Relaxed point defects in AuAgSc2O4 (Pbcm)

Each is one defect in a periodic cell, named by the atoms that it adds and removes. Nearby atoms may have rearranged, and its site needn't be the most stable one. Unless it was free, the lattice is the bulk crystal's, which may come from another functional.

Ag in place of one O atom (Ag17Au16O63Sc32, charge +1), loosely relaxed in r2SCAN+rVV10:
128
Lattice="-12.7942 0 0 -6.3971 -11.0912 0 -6.3971 0 12.3015" pbc="T T T"
Sc -10.434 -9.663 0.013
Sc -11.999 -1.417 0.038
Sc -5.605 -1.353 0.002
Sc -8.853 -1.348 0.038
Sc -2.45 -1.344 0.032
O -8.798 -10.545 0.929
O -15.188 -10.568 0.991
O -12.03 -10.588 1.048
O -16.801 -7.791 0.958
O -13.613 -7.801 1.014
O -10.441 -7.807 0.974
O -7.261 -7.819 0.963
O -15.209 -5.052 0.98
O -12.028 -5.051 1.025
O -8.807 -5.063 0.98
O -5.633 -5.046 1.024
O -10.425 -2.316 1.017
O -7.221 -2.281 1.05
O -4.033 -2.283 1.005
O -13.619 -2.286 1.071
Au -18.669 -10.145 1.934
Ag -8.746 -10.608 3.022
Ag -16.818 -7.877 3.036
Au -7.222 -7.871 3.015
Au -13.597 -7.831 3.045
Ag -8.606 -5.329 3.05
Au -11.976 -10.622 3.078
Ag -15.026 -10.54 3.062
Ag -10.442 -7.857 3.053
Ag -15.189 -5.075 3.052
Au -12.024 -5.113 3.056
Au -5.576 -5.07 3.054
Ag -10.059 -3.034 3.052
Au -13.589 -2.295 3.105
Au -7.188 -2.303 3.078
Ag -4.03 -2.305 3.079
Ag -11.116 -0.709 3.503
O -7.187 -7.872 5.046
O -21.573 -10.655 5.11
O -15.183 -10.66 5.133
O -11.992 -10.645 5.102
O -16.805 -7.898 5.106
O -13.572 -7.868 5.073
O -10.403 -7.878 5.128
O -15.177 -5.086 5.122
O -11.996 -5.095 5.084
O -8.773 -5.108 5.121
O -5.596 -5.077 5.08
O -13.549 -2.295 5.13
O -7.179 -2.316 5.104
O -18.394 -10.671 5.224
O -16.804 -2.322 5.151
O -10.416 -2.321 5.155
Sc -19.985 -9.735 6.104
Sc -13.61 -9.717 6.131
Sc -10.356 -9.72 6.134
Sc -8.812 -6.955 6.13
Sc -18.365 -6.945 6.101
Sc -15.213 -6.947 6.09
Sc -11.97 -6.947 6.139
Sc -16.763 -4.17 6.143
Sc -13.607 -4.169 6.132
Sc -10.368 -4.175 6.139
Sc -7.207 -4.176 6.141
Sc -15.212 -1.395 6.137
Sc -16.794 -9.726 6.153
Sc -8.804 -1.408 6.156
Sc -5.568 -1.396 6.167
Sc -11.983 -1.38 6.304
O -15.171 -8.773 7.101
O -8.774 -8.787 7.117
O -16.796 -6.023 7.105
O -10.396 -6.019 7.126
O -8.778 -3.256 7.138
O -15.176 -3.243 7.134
O -18.403 -8.759 7.181
O -11.995 -8.8 7.174
O -19.974 -6.033 7.16
O -13.594 -6.031 7.162
O -18.393 -3.258 7.195
O -11.992 -3.295 7.211
O -13.639 -0.473 7.234
O -10.348 -0.475 7.193
O -7.185 -0.471 7.199
O -4 -0.462 7.157
Ag -21.551 -8.76 9.187
Au -18.402 -8.76 9.206
Au -11.983 -8.78 9.2
Ag -15.24 -8.72 9.152
Au -20.007 -5.997 9.19
Ag -16.834 -5.983 9.182
Au -13.613 -6.001 9.191
Ag -10.427 -5.987 9.201
Au -18.393 -3.221 9.223
Ag -15.173 -3.211 9.214
Au -11.991 -3.244 9.234
Ag -8.771 -3.221 9.222
Au -7.185 -0.457 9.231
Au -13.649 -0.458 9.255
Ag -16.848 -0.434 9.26
Ag -10.4 -0.449 9.256
O -18.429 -8.751 11.239
O -12.001 -8.761 11.24
O -15.307 -8.697 11.213
O -20.009 -5.952 11.223
O -13.611 -5.974 11.225
O -21.579 -8.727 11.267
O -10.438 -5.955 11.278
O -16.841 -5.946 11.264
O -18.428 -3.181 11.263
O -15.209 -3.174 11.297
O -12.024 -3.195 11.262
O -8.806 -3.172 11.306
O -7.174 -0.457 11.278
O -13.626 -0.44 11.28
O -10.433 -0.422 11.321
O -16.888 -0.395 11.383
Sc -13.74 -9.618 12.019
Sc -23.12 -9.614 12.239
Sc -20.014 -9.663 12.29
Sc -21.626 -6.867 12.258
Sc -18.406 -6.889 12.26
Sc -15.263 -6.87 12.261
Sc -12.005 -6.885 12.29
Sc -20.045 -4.126 12.298
Sc -16.792 -4.125 12.273
Sc -13.638 -4.122 12.268
Sc -10.399 -4.118 12.283

Ag in place of one O atom (Ag17Au16O63Sc32, charge +3), loosely relaxed in r2SCAN+rVV10:
128
Lattice="-12.7942 0 0 -6.3971 -11.0912 0 -6.3971 0 12.3015" pbc="T T T"
Sc -10.331 -9.691 0.035
Sc -7.249 -9.69 0.007
Sc -15.207 -6.913 0.009
Sc -10.386 -4.182 0.046
Sc -7.193 -4.181 0.024
Sc -11.978 -1.385 0.018
Sc -5.567 -1.374 0.016
Sc -5.592 -6.883 0.051
O -18.368 -10.563 1.021
O -12.04 -10.574 1.018
O -8.775 -10.639 1.007
O -16.805 -7.907 0.974
O -13.537 -7.848 0.997
O -10.392 -7.836 0.988
O -7.199 -7.843 1.043
O -15.18 -5.079 0.977
O -12.036 -5.08 1.042
O -8.773 -5.1 1.012
O -5.586 -5.043 1.049
O -13.57 -2.3 1.029
O -10.328 -2.289 0.994
O -7.276 -2.251 1.003
O -4.011 -2.305 0.988
Ag -9.778 -0.782 2.631
Au -11.931 -10.613 3.05
Ag -16.805 -7.884 3.042
Au -13.455 -7.64 3.025
Au -7.287 -2.242 3.036
Ag -8.774 -10.651 3.08
Au -18.463 -10.509 3.056
Ag -10.359 -7.856 3.067
Au -7.194 -7.875 3.072
Ag -8.601 -5.271 3.08
Au -12.137 -5.199 3.072
Ag -15.217 -5.041 3.055
Au -5.575 -5.042 3.075
Au -13.574 -2.297 3.061
Ag -4.004 -2.302 3.061
Ag -14.629 -9.92 3.184
Ag -10.451 -3.219 3.168
O -21.572 -10.625 5.141
O -18.409 -10.606 5.069
O -15.186 -10.644 5.132
O -11.999 -10.613 5.074
O -16.789 -7.858 5.106
O -7.193 -7.851 5.092
O -13.567 -7.823 5.057
O -10.396 -7.849 5.139
O -15.182 -5.075 5.124
O -12.012 -5.086 5.09
O -8.785 -5.084 5.14
O -5.604 -5.059 5.087
O -13.579 -2.295 5.084
O -10.403 -2.309 5.137
O -7.205 -2.284 5.058
O -4.011 -2.301 5.127
Sc -16.765 -9.697 6.135
Sc -10.366 -9.696 6.13
Sc -18.365 -6.919 6.113
Sc -15.211 -6.912 6.129
Sc -11.968 -6.922 6.149
Sc -16.771 -4.147 6.137
Sc -13.615 -4.15 6.139
Sc -7.212 -4.149 6.14
Sc -15.214 -1.376 6.136
Sc -11.972 -1.382 6.134
Sc -8.825 -1.378 6.145
Sc -5.575 -1.377 6.136
Sc -20.012 -9.695 6.155
Sc -13.611 -9.706 6.181
Sc -8.814 -6.923 6.159
Sc -10.369 -4.147 6.186
O -15.177 -8.756 7.124
O -8.786 -8.769 7.15
O -16.801 -5.997 7.122
O -15.184 -3.215 7.115
O -8.774 -3.222 7.137
O -10.414 -0.442 7.135
O -4.011 -0.446 7.137
O -18.389 -8.77 7.156
O -11.995 -8.783 7.169
O -19.97 -6.004 7.176
O -13.59 -6.005 7.187
O -10.404 -5.995 7.151
O -12.007 -3.231 7.191
O -5.606 -3.222 7.185
O -13.586 -0.46 7.2
O -7.183 -0.461 7.192
Ag -21.549 -8.79 9.236
Au -18.347 -8.758 9.165
Ag -15.168 -8.763 9.207
Au -12.002 -8.757 9.183
Au -19.998 -6.01 9.203
Ag -16.819 -5.979 9.203
Au -13.591 -6.004 9.218
Ag -10.423 -5.997 9.229
Ag -15.173 -3.302 9.167
Au -18.372 -3.224 9.22
Au -12.001 -3.222 9.223
Ag -8.755 -3.216 9.206
Au -7.188 -0.456 9.225
Ag -16.82 -0.436 9.226
Au -13.632 -0.439 9.227
Ag -10.427 -0.443 9.221
O -18.304 -8.733 11.197
O -12.08 -8.709 11.21
O -19.991 -6.021 11.238
O -15.189 -3.345 11.238
O -15.184 -8.778 11.294
O -16.791 -5.966 11.293
O -13.562 -5.994 11.26
O -10.405 -6.016 11.315
O -18.362 -3.217 11.266
O -12.027 -3.207 11.264
O -8.786 -3.209 11.284
O -7.157 -0.451 11.265
O -13.628 -0.409 11.29
O -10.419 -0.432 11.314
O -21.568 -8.849 11.364
O -16.744 -0.406 11.356
Sc -15.198 -1.558 12.019
Sc -23.327 -9.594 12.084
Sc -19.834 -9.6 12.099
Sc -20.015 -4.147 12.244
Sc -18.341 -6.883 12.281
Sc -15.204 -6.923 12.25
Sc -10.367 -4.143 12.255
Sc -8.813 -1.38 12.274

Ag in place of one O atom (Ag17Au16O63Sc32, charge -1), loosely relaxed in r2SCAN+rVV10:
128
Lattice="-12.7942 0 0 -6.3971 -11.0912 0 -6.3971 0 12.3015" pbc="T T T"
Sc -15.229 -6.933 0.009
Sc -8.828 -6.944 0.009
Sc -5.603 -6.916 0.002
Sc -10.391 -4.197 0.004
Sc -7.23 -4.191 0.016
Sc -16.852 -9.655 0.061
Sc -5.631 -1.365 0.1
Sc -13.54 -9.656 0.27
O -10.424 -2.373 0.926
O -18.488 -10.633 1.041
O -8.795 -10.645 0.981
O -10.416 -7.864 0.988
O -7.204 -7.864 1.046
O -16.845 -7.81 1.017
O -15.213 -5.069 0.962
O -12.036 -5.08 1.026
O -8.807 -5.133 1.026
O -5.597 -5.083 1.027
O -7.254 -2.391 0.98
O -13.613 -2.319 1.013
O -4.003 -2.339 0.997
O -11.843 -10.59 1.148
O -13.553 -7.673 1.11
Ag -9.437 -0.602 1.91
Ag -15.224 -5.062 3.031
Au -13.622 -2.315 3.042
Au -7.25 -2.33 3.013
Au -18.392 -10.602 3.068
Au -11.897 -10.59 3.148
Ag -8.773 -10.64 3.071
Ag -14.702 -9.878 3.112
Ag -16.855 -7.874 3.099
Ag -10.368 -7.861 3.081
Au -7.211 -7.848 3.08
Au -13.467 -7.567 3.135
Au -12.004 -5.113 3.06
Ag -8.743 -5.15 3.099
Au -5.589 -5.084 3.056
Ag -10.561 -2.756 3.068
Ag -3.995 -2.307 3.061
O -18.319 -10.558 5.078
O -12.017 -10.565 5.148
O -8.799 -10.61 5.147
O -13.551 -7.814 5.148
O -7.186 -7.817 5.108
O -15.17 -5.114 5.097
O -11.964 -5.082 5.092
O -5.612 -5.083 5.081
O -13.591 -2.307 5.06
O -10.378 -2.332 5.117
O -7.188 -2.297 5.05
O -3.982 -2.284 5.122
O -15.148 -10.573 5.209
O -16.788 -7.851 5.176
O -10.385 -7.837 5.173
O -8.785 -5.095 5.169
Sc -19.991 -9.705 6.138
Sc -16.761 -4.141 6.068
Sc -13.601 -4.143 6.085
Sc -7.211 -4.139 6.123
Sc -11.967 -1.356 6.086
Sc -8.809 -1.35 6.075
Sc -5.563 -1.37 6.092
Sc -16.74 -9.695 6.191
Sc -13.604 -9.693 6.233
Sc -10.346 -9.688 6.175
Sc -18.363 -6.927 6.158
Sc -15.205 -6.906 6.161
Sc -11.95 -6.912 6.183
Sc -8.801 -6.937 6.205
Sc -10.358 -4.13 6.179
Sc -15.177 -1.35 6.236
O -15.182 -3.28 7.049
O -13.487 -0.421 7.019
O -16.798 -5.966 7.127
O -8.761 -3.195 7.124
O -10.392 -0.469 7.137
O -4.054 -0.439 7.103
O -21.553 -8.775 7.198
O -18.389 -8.762 7.232
O -11.971 -8.752 7.234
O -15.166 -8.721 7.187
O -19.966 -5.984 7.193
O -13.575 -5.974 7.19
O -10.389 -5.975 7.173
O -12.012 -3.216 7.168
O -5.589 -3.227 7.151
O -7.177 -0.487 7.187
Ag -15.248 -3.49 9.129
Ag -15.181 -8.751 9.242
Au -20.012 -6.012 9.215
Ag -16.84 -6.006 9.205
Au -13.592 -6.017 9.22
Ag -10.439 -5.965 9.234
Au -18.391 -3.241 9.186
Au -12.038 -3.18 9.21
Ag -8.781 -3.207 9.195
Au -14.231 -0.902 9.151
Ag -10.464 -0.488 9.218
Au -7.223 -0.474 9.213
Ag -17.022 -0.425 9.227
Ag -21.443 -9.134 9.337
Au -18.431 -8.817 9.267
Au -11.962 -8.767 9.253
O -20.014 -6.023 11.237
O -15.209 -3.462 11.232
O -18.411 -3.248 11.222
O -7.211 -0.474 11.242
O -18.459 -8.802 11.314
O -15.187 -8.775 11.298
O -11.999 -8.788 11.282
O -13.597 -6.051 11.252
O -16.806 -6.031 11.285
O -10.415 -6.018 11.295
O -12.043 -3.201 11.253
O -8.804 -3.224 11.269
O -10.45 -0.472 11.3
O -16.85 -0.377 11.384
O -21.551 -8.88 11.512
Sc -15.146 -1.472 11.64
O -13.572 -0.292 11.654
Sc -10.403 -4.145 12.242
Sc -16.77 -9.712 12.261
Sc -13.642 -9.718 12.295
Sc -18.372 -6.92 12.263
Sc -20.035 -4.162 12.261
Sc -18.396 -1.404 12.3
Sc -8.851 -1.388 12.278

Ag in place of one O atom (Ag17Au16O63Sc32, charge -3), loosely relaxed in r2SCAN+rVV10:
128
Lattice="-12.7942 0 0 -6.3971 -11.0912 0 -6.3971 0 12.3015" pbc="T T T"
Sc -13.594 -9.763 0.015
Sc -11.964 -6.999 0.012
Sc -8.81 -6.988 0.011
Sc -10.36 -4.232 0.018
Sc -7.25 -9.74 0.09
Sc -16.705 -9.711 0.239
Sc -2.378 -1.5 0.264
O -13.384 -2.462 0.664
O -16.771 -7.73 0.857
O -15.166 -5.139 0.911
O -10.448 -2.367 0.886
O -4.13 -2.425 0.929
O -15.072 -10.747 0.987
O -8.846 -10.627 1.002
O -13.581 -7.879 1.034
O -10.396 -7.926 1.001
O -7.183 -7.841 1.044
O -12.009 -5.138 1.013
O -8.773 -5.138 0.987
O -5.607 -5.144 0.998
O -7.221 -2.358 1.02
O -11.983 -10.688 1.052
Ag -12.669 -0.886 2.148
Au -17.9 -9.822 2.749
Au -11.995 -5.085 3.043
Ag -8.779 -5.123 3.044
Au -5.584 -5.131 3.03
Ag -15.096 -5.022 3.027
Ag -10.36 -2.322 3.001
Au -7.307 -2.292 3.046
Au -12.001 -10.608 3.092
Ag -8.533 -10.52 3.119
Ag -15.247 -10.185 3.108
Ag -10.402 -7.921 3.082
Au -13.574 -7.826 3.083
Au -7.176 -7.827 3.086
Ag -16.46 -7.544 3.086
Au -14.64 -2.262 3.123
Ag -4.514 -2.33 3.056
O -11.99 -10.55 5.131
O -13.576 -7.813 5.135
O -7.164 -7.801 5.12
O -15.158 -5.065 5.149
O -8.789 -5.061 5.099
O -5.596 -5.063 5.061
O -12.004 -5.043 5.072
O -10.382 -2.246 5.104
O -7.218 -2.237 5.072
O -18.421 -10.575 5.228
O -15.107 -10.612 5.235
O -8.795 -10.534 5.22
O -10.405 -7.848 5.162
O -4.072 -2.265 5.178
O -16.787 -7.738 5.287
O -13.506 -2.28 5.286
Sc -16.783 -9.666 6.047
Sc -15.181 -1.358 6.05
Sc -11.972 -6.89 6.137
Sc -8.806 -6.902 6.121
Sc -16.761 -4.108 6.084
Sc -10.373 -4.097 6.076
Sc -7.221 -4.111 6.059
Sc -19.967 -9.674 6.177
Sc -13.608 -9.658 6.219
Sc -10.355 -9.665 6.225
Sc -18.351 -6.881 6.204
Sc -15.209 -6.875 6.22
Sc -13.593 -4.075 6.155
Sc -11.978 -1.303 6.151
Sc -8.82 -1.328 6.175
Sc -5.576 -1.326 6.152
O -10.39 -5.944 7.086
O -15.22 -3.191 7.132
O -8.773 -3.215 7.112
O -5.642 -3.215 7.102
O -18.379 -8.72 7.228
O -15.173 -8.729 7.184
O -8.779 -8.685 7.191
O -13.543 -5.961 7.207
O -16.802 -5.883 7.188
O -7.215 -5.93 7.152
O -11.916 -3.231 7.197
O -13.63 -0.418 7.223
O -10.367 -0.402 7.185
O -7.166 -0.445 7.235
O -4.001 -0.434 7.164
O -11.984 -8.717 7.269
Ag -10.411 -5.982 9.142
Au -18.36 -3.326 9.093
Au -18.366 -8.781 9.239
Ag -15.164 -8.786 9.246
Au -19.99 -6.025 9.166
Ag -16.788 -6.008 9.248
Au -13.593 -6.011 9.22
Au -11.972 -3.257 9.202
Ag -15.173 -3.224 9.2
Ag -8.797 -3.203 9.197
Au -13.618 -0.459 9.224
Ag -16.746 -0.377 9.243
Ag -21.573 -8.777 9.263
Au -11.968 -8.825 9.315
Ag -10.366 -0.469 9.255
Au -7.203 -0.449 9.261
O -18.285 -3.49 11.08
O -19.928 -6.122 11.177
O -13.617 -6.054 11.238
O -10.414 -6.009 11.19
O -12.05 -3.3 11.216
O -13.581 -0.507 11.236
O -21.574 -8.86 11.34
O -18.386 -8.84 11.261
O -15.151 -8.817 11.319
O -16.782 -6.086 11.314
O -15.182 -3.284 11.276
O -8.83 -3.25 11.272
O -10.355 -0.534 11.33
O -16.791 -0.379 11.337
O -7.228 -0.428 11.29
O -11.992 -8.938 11.368
Sc -18.377 -1.571 11.818
Sc -21.6 -6.963 12.196
Sc -11.959 -6.985 12.21
Sc -20.008 -4.242 12.171
Sc -10.381 -4.206 12.241
Sc -11.97 -1.435 12.231
Sc -16.767 -9.78 12.271
Sc -13.612 -4.203 12.279
Sc -15.223 -1.418 12.286

Ag in place of one O atom (Ag17Au16O63Sc32, charge +2, atomic moments summing to 0.7 μB), loosely relaxed in r2SCAN+rVV10:
128
Lattice="-12.7942 0 0 -6.3971 -11.0912 0 -6.3971 0 12.3015" pbc="T T T"
Sc -10.347 -9.713 0.009
Sc -7.249 -9.71 0.002
Sc -15.214 -6.928 0.018
Sc -5.594 -6.909 0.023
Sc -7.199 -4.196 0.015
Sc -5.573 -1.394 0.01
O -10.367 -2.346 0.938
O -8.788 -10.654 0.998
O -18.428 -10.62 1.034
O -16.821 -7.876 0.993
O -10.403 -7.862 0.988
O -7.198 -7.86 1.046
O -13.54 -7.805 1.042
O -15.187 -5.087 0.978
O -12.015 -5.087 1.028
O -8.787 -5.105 0.997
O -5.593 -5.067 1.036
O -13.572 -2.316 1.02
O -7.268 -2.291 0.975
O -4.015 -2.327 0.981
O -11.986 -10.622 1.05
Ag -9.733 -0.583 2.217
Au -7.279 -2.256 3.018
Au -18.495 -10.555 3.08
Au -11.893 -10.63 3.08
Ag -8.777 -10.64 3.081
Ag -14.586 -9.941 3.138
Ag -16.815 -7.891 3.067
Ag -10.366 -7.863 3.075
Au -7.206 -7.86 3.08
Au -13.451 -7.599 3.069
Ag -8.682 -5.191 3.074
Au -12.045 -5.147 3.063
Au -5.583 -5.064 3.065
Ag -15.206 -5.047 3.053
Ag -10.486 -2.951 3.114
Au -13.583 -2.297 3.053
Ag -4.017 -2.314 3.054
O -7.195 -2.277 5.047
O -18.412 -10.597 5.099
O -11.984 -10.593 5.1
O -16.792 -7.847 5.134
O -13.557 -7.807 5.09
O -7.19 -7.845 5.107
O -15.176 -5.074 5.121
O -11.988 -5.071 5.087
O -8.786 -5.079 5.143
O -5.604 -5.064 5.082
O -13.577 -2.28 5.079
O -10.41 -2.307 5.142
O -4.005 -2.289 5.122
O -21.567 -10.607 5.155
O -15.163 -10.602 5.154
O -10.39 -7.845 5.154
Sc -16.754 -9.69 6.136
Sc -18.366 -6.913 6.135
Sc -15.207 -6.905 6.141
Sc -16.77 -4.139 6.115
Sc -13.606 -4.141 6.116
Sc -7.212 -4.136 6.124
Sc -15.211 -1.365 6.13
Sc -11.969 -1.372 6.142
Sc -8.817 -1.357 6.104
Sc -5.574 -1.368 6.127
Sc -20.008 -9.686 6.181
Sc -13.608 -9.691 6.188
Sc -10.356 -9.684 6.158
Sc -11.959 -6.909 6.161
Sc -8.808 -6.917 6.163
Sc -10.362 -4.134 6.177
O -15.174 -8.739 7.141
O -16.797 -5.976 7.123
O -15.179 -3.212 7.097
O -8.765 -3.2 7.127
O -10.404 -0.44 7.132
O -4.006 -0.447 7.14
O -21.574 -8.755 7.187
O -18.384 -8.762 7.189
O -11.985 -8.765 7.196
O -19.972 -5.986 7.181
O -13.583 -5.984 7.187
O -10.395 -5.98 7.156
O -12.008 -3.226 7.187
O -5.6 -3.218 7.166
O -13.588 -0.46 7.213
O -7.179 -0.461 7.183
Ag -15.161 -3.302 9.148
Au -18.378 -8.776 9.208
Ag -15.17 -8.757 9.215
Au -11.979 -8.767 9.213
Au -20.001 -6.009 9.208
Ag -16.816 -5.994 9.198
Au -13.59 -6.004 9.216
Ag -10.411 -5.998 9.229
Au -18.377 -3.23 9.196
Au -11.996 -3.223 9.215
Ag -8.755 -3.211 9.199
Ag -10.418 -0.453 9.214
Au -7.193 -0.46 9.211
Ag -16.821 -0.425 9.223
Au -13.625 -0.435 9.241
Ag -21.546 -8.801 9.287
O -18.386 -8.788 11.249
O -12.034 -8.766 11.245
O -19.998 -6.034 11.24
O -15.184 -3.353 11.216
O -18.387 -3.247 11.235
O -7.184 -0.468 11.247
O -15.188 -8.786 11.296
O -16.793 -6.012 11.281
O -13.578 -6.021 11.255
O -10.403 -6.029 11.307
O -12.022 -3.229 11.251
O -8.786 -3.228 11.279
O -10.418 -0.458 11.301
O -16.766 -0.417 11.34
O -13.616 -0.4 11.301
O -21.57 -8.869 11.418
Sc -15.19 -1.547 11.996
Sc -23.292 -9.638 12.217
Sc -19.891 -9.638 12.278
Sc -18.353 -6.912 12.273
Sc -15.209 -6.944 12.284
Sc -20.02 -4.168 12.257
Sc -16.785 -4.206 12.294
Sc -10.371 -4.16 12.251
Sc -18.394 -1.409 12.269
Sc -8.821 -1.398 12.281

Ag in place of one O atom (Ag17Au16O63Sc32, charge -2, atomic moments summing to 0.7 μB), loosely relaxed in r2SCAN+rVV10:
128
Lattice="-12.7942 0 0 -6.3971 -11.0912 0 -6.3971 0 12.3015" pbc="T T T"
Sc -13.581 -9.737 0.007
Sc -11.952 -6.975 0.002
Sc -8.802 -6.967 0.006
Sc -10.352 -4.215 0.026
Sc -7.232 -9.719 0.062
Sc -16.705 -9.689 0.174
Sc -2.378 -1.486 0.25
O -13.378 -2.426 0.665
O -16.741 -7.735 0.946
O -15.155 -5.12 0.922
O -4.124 -2.399 0.934
O -10.447 -2.34 0.887
O -15.09 -10.693 1.005
O -11.979 -10.665 1.045
O -8.805 -10.614 1.008
O -13.573 -7.868 1.04
O -10.389 -7.905 0.998
O -7.183 -7.835 1.045
O -12 -5.122 1.018
O -8.763 -5.123 0.989
O -5.602 -5.115 1.01
O -7.214 -2.333 1.022
Ag -12.678 -0.929 2.213
Au -17.901 -9.826 2.698
Ag -15.091 -5.063 3.037
Au -11.998 -5.061 3.05
Ag -8.778 -5.118 3.049
Au -5.592 -5.109 3.036
Ag -10.371 -2.324 3.005
Au -7.319 -2.282 3.048
Au -11.989 -10.603 3.084
Ag -8.735 -10.6 3.114
Ag -15.168 -10.527 3.101
Ag -10.396 -7.903 3.082
Au -13.571 -7.845 3.078
Au -7.199 -7.835 3.082
Ag -16.542 -7.54 3.09
Au -14.662 -2.333 3.138
Ag -4.533 -2.322 3.057
O -11.994 -10.563 5.122
O -13.581 -7.823 5.115
O -7.182 -7.814 5.11
O -12.008 -5.052 5.08
O -8.792 -5.07 5.106
O -5.602 -5.063 5.06
O -10.388 -2.258 5.106
O -7.218 -2.247 5.074
O -18.399 -10.578 5.214
O -15.149 -10.595 5.193
O -8.793 -10.551 5.204
O -16.775 -7.787 5.205
O -10.41 -7.848 5.163
O -15.161 -5.072 5.151
O -4.075 -2.276 5.176
O -13.511 -2.29 5.291
Sc -16.795 -9.681 6.117
Sc -11.973 -6.894 6.144
Sc -8.812 -6.907 6.135
Sc -16.764 -4.118 6.093
Sc -10.378 -4.109 6.085
Sc -7.227 -4.121 6.071
Sc -15.183 -1.371 6.062
Sc -11.981 -1.316 6.146
Sc -19.969 -9.685 6.157
Sc -13.609 -9.663 6.191
Sc -10.356 -9.672 6.215
Sc -18.36 -6.894 6.15
Sc -15.207 -6.886 6.195
Sc -13.595 -4.087 6.168
Sc -8.824 -1.343 6.16
Sc -5.578 -1.336 6.155
O -10.396 -5.955 7.107
O -7.199 -5.951 7.149
O -15.227 -3.206 7.141
O -8.777 -3.214 7.113
O -5.644 -3.223 7.108
O -18.382 -8.707 7.219
O -15.172 -8.735 7.175
O -8.778 -8.703 7.184
O -13.559 -5.983 7.209
O -16.811 -5.93 7.156
O -11.918 -3.24 7.205
O -13.628 -0.417 7.224
O -10.361 -0.422 7.192
O -7.184 -0.44 7.213
O -4.006 -0.438 7.161
O -11.995 -8.733 7.255
Au -18.358 -3.321 9.097
Au -18.363 -8.77 9.234
Ag -15.152 -8.77 9.241
Au -19.986 -6.028 9.167
Ag -16.791 -6.012 9.23
Au -13.59 -6.017 9.226
Ag -10.414 -5.987 9.17
Au -11.968 -3.256 9.209
Ag -15.173 -3.224 9.209
Ag -8.794 -3.204 9.198
Ag -16.743 -0.37 9.234
Au -13.615 -0.45 9.228
Au -7.203 -0.439 9.242
Ag -21.566 -8.765 9.256
Au -11.967 -8.804 9.3
Ag -10.356 -0.47 9.261
O -18.279 -3.475 11.084
O -19.931 -6.103 11.185
O -13.589 -6.042 11.249
O -10.409 -6.02 11.229
O -12.039 -3.283 11.223
O -13.588 -0.482 11.246
O -21.575 -8.83 11.336
O -18.375 -8.826 11.26
O -15.139 -8.806 11.317
O -16.771 -6.062 11.307
O -15.176 -3.258 11.286
O -8.823 -3.24 11.274
O -10.344 -0.512 11.333
O -16.777 -0.364 11.328
O -7.209 -0.407 11.27
O -11.966 -8.884 11.359
Sc -18.365 -1.559 11.818
Sc -21.584 -6.94 12.221
Sc -19.997 -4.221 12.183
Sc -11.965 -1.417 12.228
Sc -16.754 -9.76 12.284
Sc -11.954 -6.958 12.267
Sc -13.606 -4.183 12.278
Sc -10.373 -4.187 12.25
Sc -15.217 -1.406 12.296
